Relaxed structures from a DFT study of C at the coincidence interface of Ir(111) with Ti(0001)

They can include metastable forms and reference structures, such as a clean host or a free molecule. Learned potentials proposed many of the starting structures, and made any amorphous part.

A periodic cell (CIr96Ti52), relaxed in r2SCAN with the first 29 atoms held:
149
Lattice="10.8748 0 0 -5.4374 9.4178 0 -5.4374 3.1393 22.3239" pbc="T T T"
Ti -0.002 6.284 19.04
Ti -1.006 3.312 19.089
Ti 2.098 4.224 19.104
Ti -5.723 4.814 19.077
Ti -2.835 5.494 19.104
Ti 3.073 6.9 19.089
Ti -4.778 7.693 19.085
Ti -2.073 8.639 19.089
Ti 0.731 9.132 19.104
Ti -7.268 9.715 19.085
Ti -4.272 10.86 19.085
Ti -1.306 11.481 19.077
Ti -9.289 11.973 19.077
Ir 2.733 3.051 21.202
Ir 5.435 3.144 21.175
Ir -2.685 3.217 21.197
Ir 0.084 3.154 21.236
Ir -4.169 5.532 21.202
Ir -1.327 5.504 21.198
Ir 1.336 5.526 21.198
Ir 3.996 5.493 21.197
Ir -2.755 7.774 21.236
Ir -0.015 7.821 21.198
Ir 2.666 7.923 21.236
Ir -1.316 10.141 21.197
Ir 1.43 10.268 21.202
Ir -5.53 7.881 21.323
Ir -4.059 10.115 21.323
Ir -6.73 10.272 21.323
Ir -0.019 1.573 1.172
Ir 2.699 1.589 1.172
Ir 5.458 1.581 1.171
Ir 8.159 1.564 1.17
Ir -1.402 3.929 1.196
Ir 1.317 3.924 1.194
Ir 4.065 3.919 1.171
Ir 6.785 3.957 1.168
Ir -2.712 6.335 1.194
Ir -0.001 6.292 1.23
Ir 2.746 6.262 1.197
Ir 5.452 6.306 1.173
Ir 1.393 8.618 1.195
Ir 4.095 8.636 1.173
Ir -4.078 8.668 1.171
Ir -1.347 8.684 1.198
Ir 1.356 0.811 3.385
Ir 4.081 0.819 3.395
Ir 6.8 0.798 3.391
Ir 9.51 0.798 3.387
Ir -0.019 3.151 3.394
Ir 2.716 3.159 3.393
Ir 5.438 3.159 3.389
Ir 8.14 3.152 3.393
Ir -1.37 5.514 3.403
Ir 1.363 5.504 3.402
Ir 4.09 5.502 3.392
Ir 6.799 5.515 3.394
Ir -2.715 7.884 3.392
Ir 0.008 7.872 3.401
Ir 2.734 7.853 3.392
Ir 5.446 7.867 3.392
Ir -1.361 2.379 5.601
Ir 1.355 2.367 5.602
Ir 4.078 2.369 5.61
Ir 6.794 2.381 5.605
Ir -2.73 4.738 5.605
Ir -0.005 4.73 5.597
Ir 2.715 4.715 5.61
Ir 5.429 4.734 5.611
Ir -4.088 7.094 5.606
Ir -1.361 7.096 5.601
Ir 1.371 7.086 5.603
Ir 4.077 7.083 5.604
Ir -5.435 9.44 5.602
Ir -2.716 9.443 5.603
Ir 0.015 9.444 5.607
Ir 2.735 9.444 5.605
Ir -0.029 1.596 7.817
Ir 2.729 1.603 7.827
Ir 5.451 1.602 7.824
Ir 8.148 1.623 7.812
Ir 1.342 3.923 7.805
Ir 4.087 3.936 7.815
Ir -1.379 3.975 7.808
Ir 6.784 3.954 7.814
Ir -2.743 6.318 7.792
Ir -0.005 6.311 7.782
Ir 2.715 6.267 7.808
Ir 5.428 6.303 7.842
Ir 4.101 8.639 7.846
Ir -4.06 8.673 7.82
Ir -1.315 8.674 7.807
Ir 1.409 8.671 7.803
Ir 1.285 5.474 10.004
Ir 0.104 7.882 10
Ir -2.653 7.952 10.028
Ir -6.817 10.207 10.049
Ir 2.691 3.147 10.081
Ir 5.42 3.145 10.134
Ir -2.724 3.248 10.097
Ir -4.125 5.534 10.069
Ir 4.021 5.467 10.137
Ir -1.381 5.624 10.061
Ir 2.787 7.801 10.081
Ir -4.064 10.278 10.069
Ir 1.421 10.255 10.139
Ir -0.064 3.139 10.156
Ir -5.359 7.946 10.21
Ir -1.349 10.205 10.178
Ti -3.142 6.718 12.147
Ti -2.361 2.053 12.242
Ti 1.215 2.859 12.237
Ti -4.212 4.129 12.232
Ti -1.037 4.672 12.22
Ti 1.895 5.928 12.25
Ti 4.736 6.588 12.237
Ti 2.29 8.771 12.231
Ti 0.108 10.732 12.22
Ti 3.866 3.73 12.281
Ti -0.6 7.805 12.262
C -4.633 8.12 12.289
Ti -2.906 9.588 12.269
Ti -5.699 9.804 12.281
Ti -4.851 7.836 14.36
Ti 6.959 2.536 14.505
Ti -0.813 3.184 14.524
Ti 2.071 4.161 14.525
Ti 5.1 4.887 14.52
Ti -2.846 5.343 14.488
Ti 0.009 6.192 14.465
Ti 2.987 7.03 14.541
Ti 0.782 9.073 14.506
Ti -1.371 11.288 14.519
Ti -2.02 8.365 14.618
Ti -7.228 9.825 14.616
Ti -4.168 10.688 14.602
Ti 0.839 2.968 16.816
Ti 3.77 3.648 16.804
Ti -4.139 4.29 16.84
Ti -1.216 5.012 16.771
Ti 1.699 5.829 16.786
Ti -6.221 6.585 16.798
Ti -3.318 7.144 16.759
Ti -0.44 7.916 16.805
Ti 2.41 8.648 16.823
Ti -5.427 9.389 16.836
Ti -2.552 10.152 16.838
Ti 0.339 10.793 16.823
Ti -7.539 11.558 16.818

A periodic cell (CIr96Ti52), relaxed in r2SCAN with the first 29 atoms held:
149
Lattice="10.8748 0 0 -5.4374 9.4178 0 -5.4374 3.1393 22.3239" pbc="T T T"
Ti -0.002 6.284 19.04
Ti -1.006 3.312 19.089
Ti 2.098 4.224 19.104
Ti -5.723 4.814 19.077
Ti -2.835 5.494 19.104
Ti 3.073 6.9 19.089
Ti -4.778 7.693 19.085
Ti -2.073 8.639 19.089
Ti 0.731 9.132 19.104
Ti -7.268 9.715 19.085
Ti -4.272 10.86 19.085
Ti -1.306 11.481 19.077
Ti -9.289 11.973 19.077
Ir 2.733 3.051 21.202
Ir 5.435 3.144 21.175
Ir -2.685 3.217 21.197
Ir 0.084 3.154 21.236
Ir -4.169 5.532 21.202
Ir -1.327 5.504 21.198
Ir 1.336 5.526 21.198
Ir 3.996 5.493 21.197
Ir -2.755 7.774 21.236
Ir -0.015 7.821 21.198
Ir 2.666 7.923 21.236
Ir -1.316 10.141 21.197
Ir 1.43 10.268 21.202
Ir -5.53 7.881 21.323
Ir -4.059 10.115 21.323
Ir -6.73 10.272 21.323
Ir -0.021 1.564 1.167
Ir 2.699 1.582 1.168
Ir 5.457 1.574 1.169
Ir 8.157 1.556 1.168
Ir -1.404 3.921 1.196
Ir 1.317 3.915 1.195
Ir 4.065 3.91 1.169
Ir 6.784 3.948 1.169
Ir -2.713 6.326 1.194
Ir -0.001 6.284 1.228
Ir 2.745 6.251 1.197
Ir 5.451 6.295 1.168
Ir 1.39 8.611 1.194
Ir 4.095 8.627 1.167
Ir -4.079 8.66 1.167
Ir -1.348 8.679 1.196
Ir 1.354 0.795 3.377
Ir 4.08 0.804 3.394
Ir 6.797 0.787 3.392
Ir 9.512 0.783 3.377
Ir -0.019 3.136 3.389
Ir 2.715 3.144 3.393
Ir 5.436 3.144 3.396
Ir 8.14 3.138 3.393
Ir -1.371 5.499 3.398
Ir 1.362 5.49 3.399
Ir 4.088 5.489 3.394
Ir 6.796 5.502 3.392
Ir 2.732 7.841 3.39
Ir -2.718 7.872 3.389
Ir 0.005 7.86 3.399
Ir 5.442 7.855 3.377
Ir 1.357 2.34 5.594
Ir -1.365 2.36 5.601
Ir 4.08 2.352 5.614
Ir 6.799 2.366 5.613
Ir -2.739 4.726 5.606
Ir -0.009 4.699 5.588
Ir 2.715 4.691 5.606
Ir 5.428 4.713 5.614
Ir -4.096 7.077 5.594
Ir -1.371 7.08 5.588
Ir 1.373 7.07 5.588
Ir 4.078 7.064 5.601
Ir -5.439 9.422 5.599
Ir -2.719 9.425 5.601
Ir 0.018 9.432 5.606
Ir 2.733 9.432 5.594
Ir -0.002 6.282 7.718
Ir -0.022 1.574 7.819
Ir 2.732 1.568 7.827
Ir 5.453 1.585 7.831
Ir 8.152 1.589 7.827
Ir 1.345 3.892 7.803
Ir 4.077 3.908 7.831
Ir 6.777 3.937 7.831
Ir -1.393 3.952 7.798
Ir 2.711 6.243 7.798
Ir -2.746 6.311 7.803
Ir 5.423 6.273 7.827
Ir 1.396 8.644 7.803
Ir 4.088 8.618 7.819
Ir -4.068 8.656 7.819
Ir -1.324 8.652 7.798
Ir 1.326 5.437 9.965
Ir -1.398 5.556 9.966
Ir 0.065 7.855 9.964
Ir -0.092 3.116 10.094
Ir 2.676 3.075 10.123
Ir 5.436 3.144 10.144
Ir -4.119 5.567 10.121
Ir 2.785 7.788 10.092
Ir -5.423 7.884 10.12
Ir -2.699 7.945 10.093
Ir -6.778 10.177 10.121
Ir -4.116 10.204 10.122
Ir 1.439 10.205 10.12
Ir -2.739 3.238 10.156
Ir 4.005 5.434 10.155
Ir -1.269 10.177 10.153
C 0 6.282 11.284
Ti -2.099 2.032 12.243
Ti 0.967 2.961 12.249
Ti 4.732 6.585 12.244
Ti -3.36 7.104 12.248
Ti 2.4 8.78 12.25
Ti -2.626 10.231 12.242
Ti 3.851 3.698 12.256
Ti -4.16 4.239 12.258
Ti -1.274 4.776 12.286
Ti 1.942 5.932 12.285
Ti -0.665 8.139 12.284
Ti -5.431 9.421 12.297
Ti 0.316 10.906 12.255
Ti -3.751 2.63 14.508
Ti -0.848 3.298 14.549
Ti 2.087 4.124 14.511
Ti 5.041 4.857 14.508
Ti -2.911 5.556 14.512
Ti 0.002 6.282 14.485
Ti 3.009 7.038 14.549
Ti -2.159 8.51 14.547
Ti 0.828 9.166 14.511
Ti -1.283 11.359 14.507
Ti -4.97 7.746 14.565
Ti -7.118 9.856 14.563
Ti -4.216 10.663 14.564
Ti 0.845 2.969 16.808
Ti 3.762 3.68 16.831
Ti -4.136 4.324 16.831
Ti -1.219 5.06 16.761
Ti 1.667 5.84 16.761
Ti -6.227 6.551 16.836
Ti -3.295 7.208 16.808
Ti -0.452 7.95 16.76
Ti 2.446 8.674 16.808
Ti -2.557 10.174 16.836
Ti 0.37 10.843 16.831
Ti -7.532 11.543 16.837
Ti -5.44 9.422 16.87

A periodic cell (CIr96Ti52), relaxed in r2SCAN with the first 29 atoms held:
149
Lattice="10.8748 0 0 -5.4374 9.4178 0 -5.4374 3.1393 22.3239" pbc="T T T"
Ti -0.002 6.284 19.04
Ti -1.006 3.312 19.089
Ti 2.098 4.224 19.104
Ti -5.723 4.814 19.077
Ti -2.835 5.494 19.104
Ti 3.073 6.9 19.089
Ti -4.778 7.693 19.085
Ti -2.073 8.639 19.089
Ti 0.731 9.132 19.104
Ti -7.268 9.715 19.085
Ti -4.272 10.86 19.085
Ti -1.306 11.481 19.077
Ti -9.289 11.973 19.077
Ir 2.733 3.051 21.202
Ir 5.435 3.144 21.175
Ir -2.685 3.217 21.197
Ir 0.084 3.154 21.236
Ir -4.169 5.532 21.202
Ir -1.327 5.504 21.198
Ir 1.336 5.526 21.198
Ir 3.996 5.493 21.197
Ir -2.755 7.774 21.236
Ir -0.015 7.821 21.198
Ir 2.666 7.923 21.236
Ir -1.316 10.141 21.197
Ir 1.43 10.268 21.202
Ir -5.53 7.881 21.323
Ir -4.059 10.115 21.323
Ir -6.73 10.272 21.323
Ir -0.028 1.567 1.166
Ir 2.69 1.582 1.169
Ir 5.449 1.575 1.166
Ir 8.15 1.557 1.17
Ir -1.41 3.923 1.195
Ir 1.308 3.917 1.192
Ir 4.058 3.912 1.163
Ir 6.776 3.95 1.164
Ir -2.721 6.33 1.191
Ir -0.01 6.286 1.227
Ir 2.738 6.253 1.193
Ir 5.443 6.297 1.165
Ir 1.382 8.611 1.192
Ir 4.086 8.63 1.17
Ir -4.087 8.661 1.169
Ir -1.357 8.68 1.194
Ir 1.342 0.8 3.381
Ir 4.065 0.808 3.39
Ir 6.783 0.789 3.39
Ir 9.495 0.786 3.38
Ir -0.033 3.14 3.386
Ir 2.701 3.148 3.39
Ir 5.421 3.149 3.381
Ir 8.126 3.142 3.387
Ir -1.384 5.504 3.398
Ir 1.349 5.493 3.398
Ir 4.077 5.49 3.382
Ir 6.781 5.505 3.382
Ir 2.719 7.842 3.388
Ir -2.73 7.875 3.389
Ir -0.008 7.862 3.397
Ir 5.43 7.855 3.382
Ir -1.385 2.37 5.592
Ir 1.341 2.353 5.595
Ir 4.067 2.357 5.603
Ir 6.782 2.37 5.604
Ir -2.755 4.732 5.597
Ir -0.028 4.712 5.593
Ir 2.698 4.701 5.601
Ir 5.412 4.715 5.602
Ir -4.109 7.08 5.598
Ir -1.384 7.081 5.593
Ir 1.347 7.067 5.593
Ir 4.057 7.062 5.593
Ir -5.457 9.423 5.59
Ir -2.733 9.43 5.6
Ir -0.003 9.434 5.6
Ir 2.713 9.429 5.598
Ir -0.036 1.577 7.763
Ir 2.717 1.579 7.837
Ir 5.431 1.591 7.814
Ir 8.128 1.591 7.818
Ir 1.328 3.903 7.795
Ir 4.057 3.916 7.817
Ir 6.758 3.942 7.815
Ir -1.422 3.962 7.811
Ir 2.688 6.246 7.796
Ir -2.774 6.317 7.794
Ir -0.029 6.287 7.766
Ir 5.4 6.276 7.819
Ir 1.374 8.643 7.788
Ir 4.068 8.607 7.819
Ir -4.089 8.658 7.825
Ir -1.345 8.656 7.793
Ir -0.102 3.207 10.013
Ir 1.253 5.45 10.025
Ir -1.425 5.605 10.019
Ir 0.043 7.838 9.964
Ir -6.875 10.145 10.021
Ir 2.668 3.113 10.138
Ir 5.422 3.149 10.146
Ir -2.78 3.228 10.133
Ir 3.98 5.448 10.116
Ir -4.154 5.561 10.127
Ir 2.721 7.784 10.099
Ir -5.446 7.87 10.137
Ir -2.711 7.946 10.084
Ir -4.09 10.202 10.073
Ir -1.299 10.185 10.123
Ir 1.398 10.199 10.115
C -0.128 1.616 11.219
Ti 3.903 3.705 12.242
Ti 4.749 6.533 12.216
Ti -3.302 7.016 12.232
Ti -0.6 7.985 12.239
Ti -1.947 2.143 12.27
Ti 1.077 2.914 12.335
Ti -4.068 4.214 12.252
Ti -1.032 4.887 12.258
Ti 1.889 6.005 12.251
Ti 2.473 8.846 12.261
Ti -2.542 10.151 12.269
Ti 0.331 10.88 12.253
Ti -5.377 9.351 12.394
Ti -3.724 2.586 14.522
Ti 2.17 4.184 14.531
Ti 5.115 4.84 14.497
Ti -2.813 5.513 14.499
Ti 0.057 6.281 14.476
Ti 3.058 7.047 14.531
Ti -2.107 8.464 14.532
Ti 0.833 9.129 14.503
Ti -1.264 11.37 14.511
Ti -0.79 3.351 14.568
Ti -4.919 7.672 14.593
Ti -7.1 9.867 14.59
Ti -4.137 10.641 14.607
Ti 0.876 2.977 16.816
Ti 3.788 3.668 16.835
Ti -4.112 4.325 16.828
Ti -1.205 5.048 16.792
Ti 1.707 5.844 16.78
Ti -6.227 6.537 16.832
Ti -3.264 7.194 16.807
Ti -0.444 7.959 16.779
Ti 2.453 8.665 16.81
Ti -2.526 10.148 16.84
Ti 0.392 10.835 16.831
Ti -7.508 11.547 16.839
Ti -5.426 9.406 16.873

A periodic cell (CIr96Ti52), relaxed in r2SCAN with the first 29 atoms held:
149
Lattice="10.8748 0 0 -5.4374 9.4178 0 -5.4374 3.1393 22.3239" pbc="T T T"
Ti -0.002 6.284 19.04
Ti -1.006 3.312 19.089
Ti 2.098 4.224 19.104
Ti -5.723 4.814 19.077
Ti -2.835 5.494 19.104
Ti 3.073 6.9 19.089
Ti -4.778 7.693 19.085
Ti -2.073 8.639 19.089
Ti 0.731 9.132 19.104
Ti -7.268 9.715 19.085
Ti -4.272 10.86 19.085
Ti -1.306 11.481 19.077
Ti -9.289 11.973 19.077
Ir 2.733 3.051 21.202
Ir 5.435 3.144 21.175
Ir -2.685 3.217 21.197
Ir 0.084 3.154 21.236
Ir -4.169 5.532 21.202
Ir -1.327 5.504 21.198
Ir 1.336 5.526 21.198
Ir 3.996 5.493 21.197
Ir -2.755 7.774 21.236
Ir -0.015 7.821 21.198
Ir 2.666 7.923 21.236
Ir -1.316 10.141 21.197
Ir 1.43 10.268 21.202
Ir -5.53 7.881 21.323
Ir -4.059 10.115 21.323
Ir -6.73 10.272 21.323
Ir -0.004 1.562 1.168
Ir 2.714 1.579 1.166
Ir 5.472 1.572 1.166
Ir 8.173 1.555 1.169
Ir -1.388 3.918 1.195
Ir 1.332 3.912 1.192
Ir 4.08 3.908 1.166
Ir 6.799 3.946 1.166
Ir -2.697 6.324 1.189
Ir 0.014 6.283 1.226
Ir 2.761 6.251 1.192
Ir 5.468 6.296 1.163
Ir 1.407 8.609 1.191
Ir 4.112 8.625 1.166
Ir -4.063 8.658 1.162
Ir -1.331 8.678 1.192
Ir 1.382 0.791 3.376
Ir 4.105 0.799 3.389
Ir 6.822 0.783 3.392
Ir 9.534 0.781 3.383
Ir 0.004 3.134 3.385
Ir 2.739 3.14 3.385
Ir 5.46 3.14 3.391
Ir 8.164 3.134 3.389
Ir -1.345 5.497 3.395
Ir 1.386 5.488 3.392
Ir 4.115 5.486 3.383
Ir 6.824 5.498 3.387
Ir 2.757 7.84 3.384
Ir -2.689 7.869 3.383
Ir 0.03 7.858 3.397
Ir 5.474 7.851 3.367
Ir 1.386 2.334 5.589
Ir 4.11 2.345 5.601
Ir -1.331 2.359 5.599
Ir 6.828 2.363 5.608
Ir -2.704 4.723 5.603
Ir 0.024 4.705 5.584
Ir 2.754 4.692 5.587
Ir 5.464 4.711 5.605
Ir -4.053 7.071 5.591
Ir -1.327 7.07 5.595
Ir 1.411 7.067 5.586
Ir 4.131 7.071 5.571
Ir -5.402 9.409 5.584
Ir -2.686 9.412 5.599
Ir 0.047 9.425 5.604
Ir 2.767 9.425 5.6
Ir 0.056 6.292 7.749
Ir 0.021 1.562 7.802
Ir 2.771 1.551 7.811
Ir 5.488 1.572 7.82
Ir 8.185 1.586 7.824
Ir -1.352 3.943 7.787
Ir 1.398 3.884 7.752
Ir 4.118 3.895 7.816
Ir 6.817 3.93 7.815
Ir -2.676 6.304 7.813
Ir 2.788 6.253 7.751
Ir 5.483 6.265 7.824
Ir -4.025 8.644 7.826
Ir -1.283 8.645 7.808
Ir 1.437 8.648 7.795
Ir 4.129 8.62 7.82
Ir 1.454 5.471 9.884
Ir -0.03 3.078 10.016
Ir -1.319 5.576 10.027
Ir 0.152 7.843 10.045
Ir 2.735 3.056 10.104
Ir 5.461 3.129 10.135
Ir -2.714 3.223 10.123
Ir 4.085 5.439 10.101
Ir -4.029 5.571 10.13
Ir 2.83 7.751 10.083
Ir -5.384 7.865 10.146
Ir -2.64 7.887 10.091
Ir -6.744 10.182 10.116
Ir -4.087 10.191 10.143
Ir -1.249 10.161 10.123
Ir 1.467 10.22 10.123
C 0.154 4.735 11.206
Ti -2.198 2.062 12.229
Ti -4.302 4.253 12.228
Ti -0.755 8.014 12.239
Ti 2.25 8.784 12.195
Ti -2.642 10.246 12.213
Ti 0.891 3.004 12.308
Ti 3.732 3.755 12.251
Ti 1.526 5.979 12.303
Ti 4.54 6.612 12.254
Ti -3.526 7.163 12.269
Ti -5.523 9.439 12.29
Ti 0.23 10.897 12.254
Ti -1.46 4.886 12.448
Ti -3.819 2.661 14.496
Ti 2.02 4.158 14.545
Ti 4.959 4.853 14.527
Ti -2.224 8.505 14.531
Ti 0.719 9.16 14.489
Ti -7.23 9.855 14.545
Ti -1.377 11.398 14.498
Ti -0.913 3.268 14.589
Ti -3.09 5.585 14.566
Ti -0.107 6.32 14.559
Ti 2.886 7.046 14.553
Ti -5.084 7.769 14.57
Ti -4.278 10.644 14.576
Ti 0.816 2.974 16.817
Ti 3.722 3.68 16.842
Ti -4.187 4.322 16.845
Ti -1.295 5.035 16.777
Ti 1.658 5.841 16.789
Ti -6.27 6.554 16.83
Ti -3.33 7.229 16.817
Ti -0.509 7.993 16.788
Ti 2.398 8.668 16.801
Ti -2.594 10.167 16.83
Ti 0.34 10.85 16.823
Ti -7.577 11.53 16.841
Ti -5.491 9.434 16.869

A periodic cell (CIr96Ti52), relaxed in r2SCAN with the first 29 atoms held:
149
Lattice="10.8748 0 0 -5.4374 9.4178 0 -5.4374 3.1393 22.3239" pbc="T T T"
Ti -0.002 6.284 19.04
Ti -1.006 3.312 19.089
Ti 2.098 4.224 19.104
Ti -5.723 4.814 19.077
Ti -2.835 5.494 19.104
Ti 3.073 6.9 19.089
Ti -4.778 7.693 19.085
Ti -2.073 8.639 19.089
Ti 0.731 9.132 19.104
Ti -7.268 9.715 19.085
Ti -4.272 10.86 19.085
Ti -1.306 11.481 19.077
Ti -9.289 11.973 19.077
Ir 2.733 3.051 21.202
Ir 5.435 3.144 21.175
Ir -2.685 3.217 21.197
Ir 0.084 3.154 21.236
Ir -4.169 5.532 21.202
Ir -1.327 5.504 21.198
Ir 1.336 5.526 21.198
Ir 3.996 5.493 21.197
Ir -2.755 7.774 21.236
Ir -0.015 7.821 21.198
Ir 2.666 7.923 21.236
Ir -1.316 10.141 21.197
Ir 1.43 10.268 21.202
Ir -5.53 7.881 21.323
Ir -4.059 10.115 21.323
Ir -6.73 10.272 21.323
Ir -0.023 1.586 1.171
Ir 2.696 1.602 1.167
Ir 5.455 1.592 1.17
Ir 8.155 1.577 1.171
Ir -1.409 3.942 1.191
Ir 1.315 3.936 1.193
Ir 4.063 3.931 1.169
Ir 6.782 3.968 1.165
Ir -2.716 6.347 1.186
Ir -0.004 6.305 1.225
Ir 2.745 6.275 1.195
Ir 5.45 6.318 1.169
Ir 1.39 8.631 1.193
Ir -4.081 8.681 1.168
Ir -1.35 8.698 1.192
Ir 4.092 8.65 1.172
Ir 1.35 0.831 3.381
Ir 4.076 0.837 3.387
Ir 6.794 0.819 3.392
Ir 9.507 0.818 3.389
Ir -0.025 3.173 3.387
Ir 2.71 3.18 3.387
Ir 5.436 3.177 3.391
Ir 8.138 3.176 3.385
Ir -1.378 5.536 3.39
Ir 1.355 5.526 3.395
Ir 4.088 5.525 3.387
Ir 6.798 5.54 3.387
Ir -2.721 7.906 3.385
Ir 0 7.893 3.397
Ir 2.73 7.875 3.389
Ir 5.443 7.889 3.387
Ir -1.362 2.407 5.606
Ir 1.344 2.4 5.592
Ir 4.08 2.398 5.595
Ir 6.801 2.403 5.604
Ir 2.708 4.744 5.593
Ir -2.737 4.766 5.603
Ir -0.023 4.767 5.582
Ir 5.43 4.757 5.598
Ir -4.091 7.121 5.605
Ir -1.375 7.125 5.593
Ir 1.359 7.113 5.595
Ir 4.073 7.107 5.596
Ir -5.44 9.468 5.606
Ir -2.725 9.47 5.595
Ir 0.01 9.472 5.605
Ir 2.731 9.471 5.6
Ir -0.023 1.624 7.842
Ir 2.716 1.633 7.765
Ir 5.455 1.63 7.831
Ir 8.158 1.643 7.815
Ir -1.393 4.009 7.806
Ir 1.307 3.974 7.778
Ir 4.086 3.968 7.791
Ir 6.784 3.984 7.811
Ir 2.705 6.306 7.786
Ir 5.422 6.321 7.815
Ir -2.751 6.355 7.812
Ir -0.028 6.361 7.774
Ir -4.072 8.697 7.835
Ir -1.343 8.712 7.809
Ir 1.402 8.699 7.79
Ir 4.087 8.669 7.825
Ir 2.66 3.283 9.946
Ir 1.269 5.555 9.979
Ir 0.058 7.959 10.002
Ir -0.076 3.237 10.131
Ir 5.46 3.204 10.139
Ir -2.722 3.288 10.12
Ir 4.014 5.51 10.105
Ir -4.144 5.594 10.117
Ir -1.401 5.678 10.08
Ir 2.767 7.842 10.068
Ir -5.416 7.936 10.136
Ir -2.691 8.002 10.129
Ir -6.768 10.238 10.118
Ir -4.118 10.284 10.124
Ir -1.31 10.271 10.074
Ir 1.446 10.271 10.112
C 2.781 1.842 11.249
Ti -2.134 1.986 12.212
Ti -4.134 4.126 12.243
Ti -1.089 4.685 12.243
Ti 1.915 5.784 12.243
Ti 4.724 6.504 12.241
Ti -3.331 6.892 12.211
Ti 2.334 8.721 12.242
Ti 0.252 10.744 12.233
Ti 1.093 2.689 12.289
Ti 3.885 3.603 12.255
Ti -0.571 7.596 12.259
Ti -5.462 9.323 12.305
Ti -2.558 9.741 12.524
Ti 7.093 2.472 14.486
Ti -0.828 3.189 14.542
Ti 2.112 4.053 14.523
Ti 5.066 4.778 14.501
Ti -2.866 5.372 14.484
Ti 0.071 6.121 14.494
Ti 2.989 6.948 14.519
Ti 0.721 9.044 14.488
Ti -4.916 7.663 14.552
Ti -2.061 8.197 14.626
Ti -7.132 9.755 14.558
Ti -4.271 10.514 14.627
Ti -1.29 11.329 14.574
Ti 0.856 2.943 16.811
Ti 3.765 3.644 16.843
Ti -4.137 4.261 16.827
Ti -1.227 4.993 16.779
Ti 1.708 5.785 16.788
Ti -6.238 6.519 16.822
Ti -3.303 7.119 16.816
Ti -0.434 7.897 16.806
Ti 2.421 8.625 16.788
Ti -2.557 10.099 16.82
Ti 0.38 10.781 16.831
Ti -7.515 11.504 16.824
Ti -5.458 9.363 16.885
